Relaxed surfaces of GeMnRh2 (Fm-3m)

Miller indices refer to the conventional cell with roughly a = 6.0 Å. A slab's termination, or an adsorbate's site, needn't be the most stable one. Unless it was free, the lattice is the bulk crystal's, which may come from another functional.

A (110) slab (4 Ge, 4 Mn and 8 Rh atoms, net moment 17.8 μB), relaxed in RPBE:
16
Lattice="4.3281 0 0 0 6.1208 0 0 0 20.8321" pbc="T T F"
Mn 0 3.06 7.016
Ge 0 0 7.127
Rh 2.164 1.472 7.313
Rh 2.164 4.649 7.313
Rh 0 1.533 9.344
Ge 2.164 3.06 9.314
Rh 0 4.588 9.344
Mn 2.164 0 9.368
Ge 0 0 11.518
Rh 2.164 1.528 11.488
Mn 0 3.06 11.465
Rh 2.164 4.593 11.488
Rh 0 1.589 13.519
Rh 0 4.532 13.519
Ge 2.164 3.06 13.705
Mn 2.164 0 13.817

A (110) slab with H added as an adsorbate (8 Ge, 1 H, 8 Mn and 16 Rh atoms, net moment 35.5 μB), relaxed in RPBE with the first 16 atoms held:
33
Lattice="4.3281 6.1208 0 -4.3281 6.1208 0 0 0 20.8321" pbc="T T F"
Mn 0 3.06 5.766
Mn 0 9.181 5.766
Ge 0 0 5.877
Ge 0 6.121 5.877
Rh -2.164 4.649 6.063
Rh 2.164 4.649 6.063
Rh -2.164 7.593 6.063
Rh 2.164 7.593 6.063
Rh 0 1.533 8.094
Ge -2.164 3.06 8.064
Ge 2.164 3.06 8.064
Rh 0 4.588 8.094
Mn -2.164 6.121 8.118
Mn 2.164 6.121 8.118
Rh 0 7.653 8.094
Rh 0 10.709 8.094
Mn 0 3.067 10.214
Rh -2.163 4.592 10.239
Rh 2.163 4.592 10.239
Rh -2.163 7.65 10.239
Rh 2.163 7.65 10.239
Mn 0 9.174 10.214
Ge 0 0 10.273
Ge 0 6.121 10.257
Rh 0 1.608 12.263
Rh 0 4.557 12.311
Rh 0 7.685 12.311
Rh 0 10.634 12.263
Ge -2.164 3.06 12.466
Ge 2.164 3.06 12.466
Mn -2.18 6.121 12.603
Mn 2.18 6.121 12.603
H 0 6.12 13.303

A (110) slab with S added as an adsorbate (8 Ge, 8 Mn, 16 Rh and 1 S atoms, net moment 35.4 μB), relaxed in RPBE with the first 16 atoms held:
33
Lattice="4.3281 6.1208 0 -4.3281 6.1208 0 0 0 20.8321" pbc="T T F"
Mn 0 3.06 5.766
Mn 0 9.181 5.766
Ge 0 0 5.877
Ge 0 6.121 5.877
Rh -2.164 4.649 6.063
Rh 2.164 4.649 6.063
Rh -2.164 7.593 6.063
Rh 2.164 7.593 6.063
Rh 0 1.533 8.094
Ge -2.164 3.06 8.064
Ge 2.164 3.06 8.064
Rh 0 4.588 8.094
Mn -2.164 6.121 8.118
Mn 2.164 6.121 8.118
Rh 0 7.653 8.094
Rh 0 10.709 8.094
Mn 0 3.046 10.212
Rh -2.15 4.597 10.247
Rh 2.15 4.597 10.247
Ge 0 6.121 10.217
Rh -2.15 7.645 10.247
Rh 2.15 7.645 10.247
Mn 0 9.196 10.212
Ge 0 0 10.283
Rh 0 1.582 12.27
Rh 0 4.566 12.284
Rh 0 7.675 12.284
Rh 0 10.66 12.27
Ge -2.164 3.06 12.411
Ge 2.164 3.06 12.411
Mn -2.157 6.121 12.744
Mn 2.157 6.121 12.744
S 0 6.121 14.093

A (110) slab with S added as an adsorbate (8 Ge, 8 Mn, 16 Rh and 1 S atoms, net moment 35.1 μB), relaxed in RPBE with the first 16 atoms held:
33
Lattice="4.3281 6.1208 0 -4.3281 6.1208 0 0 0 20.8321" pbc="T T F"
Mn 0 3.06 5.766
Mn 0 9.181 5.766
Ge 0 0 5.877
Ge 0 6.121 5.877
Rh -2.164 4.649 6.063
Rh 2.164 4.649 6.063
Rh -2.164 7.593 6.063
Rh 2.164 7.593 6.063
Rh 0 1.533 8.094
Ge -2.164 3.06 8.064
Ge 2.164 3.06 8.064
Rh 0 4.588 8.094
Mn -2.164 6.121 8.118
Mn 2.164 6.121 8.118
Rh 0 7.653 8.094
Rh 0 10.709 8.094
Mn -0.002 3.067 10.216
Rh 2.154 4.588 10.237
Ge 0.004 6.121 10.216
Rh 2.154 7.653 10.237
Mn -0.002 9.175 10.216
Rh -2.159 4.601 10.257
Ge 4.327 6.121 10.298
Rh -2.159 7.64 10.257
Rh -0.016 1.637 12.277
Rh 0.02 4.632 12.309
Rh 0.02 7.61 12.309
Rh -0.016 10.604 12.277
Ge 2.147 3.075 12.414
Ge 2.147 9.166 12.414
Mn -2.244 6.121 12.646
Mn 2.216 6.121 12.628
S -0.449 6.121 14.095

A (110) slab (8 Ge, 8 Mn and 16 Rh atoms, net moment 35.5 μB), relaxed in RPBE with the first 16 atoms held:
32
Lattice="4.3281 6.1208 0 -4.3281 6.1208 0 0 0 20.8321" pbc="T T F"
Mn 0 3.06 5.766
Mn 0 9.181 5.766
Ge 0 0 5.877
Ge 0 6.121 5.877
Rh -2.164 4.649 6.063
Rh 2.164 4.649 6.063
Rh -2.164 7.593 6.063
Rh 2.164 7.593 6.063
Rh 0 1.533 8.094
Ge -2.164 3.06 8.064
Ge 2.164 3.06 8.064
Rh 0 4.588 8.094
Mn -2.164 6.121 8.118
Mn 2.164 6.121 8.118
Rh 0 7.653 8.094
Rh 0 10.709 8.094
Mn 0 3.061 10.215
Rh -2.165 4.596 10.24
Rh 2.164 4.596 10.239
Rh -2.165 7.646 10.24
Rh 2.164 7.646 10.239
Mn 0 9.181 10.215
Ge 0 0 10.27
Ge 0 6.121 10.268
Rh 0 1.589 12.272
Rh 0 4.535 12.271
Rh 0 7.707 12.271
Rh 0 10.653 12.272
Ge -2.165 3.06 12.458
Ge 2.163 3.061 12.458
Mn -2.165 6.121 12.567
Mn 2.164 6.121 12.567
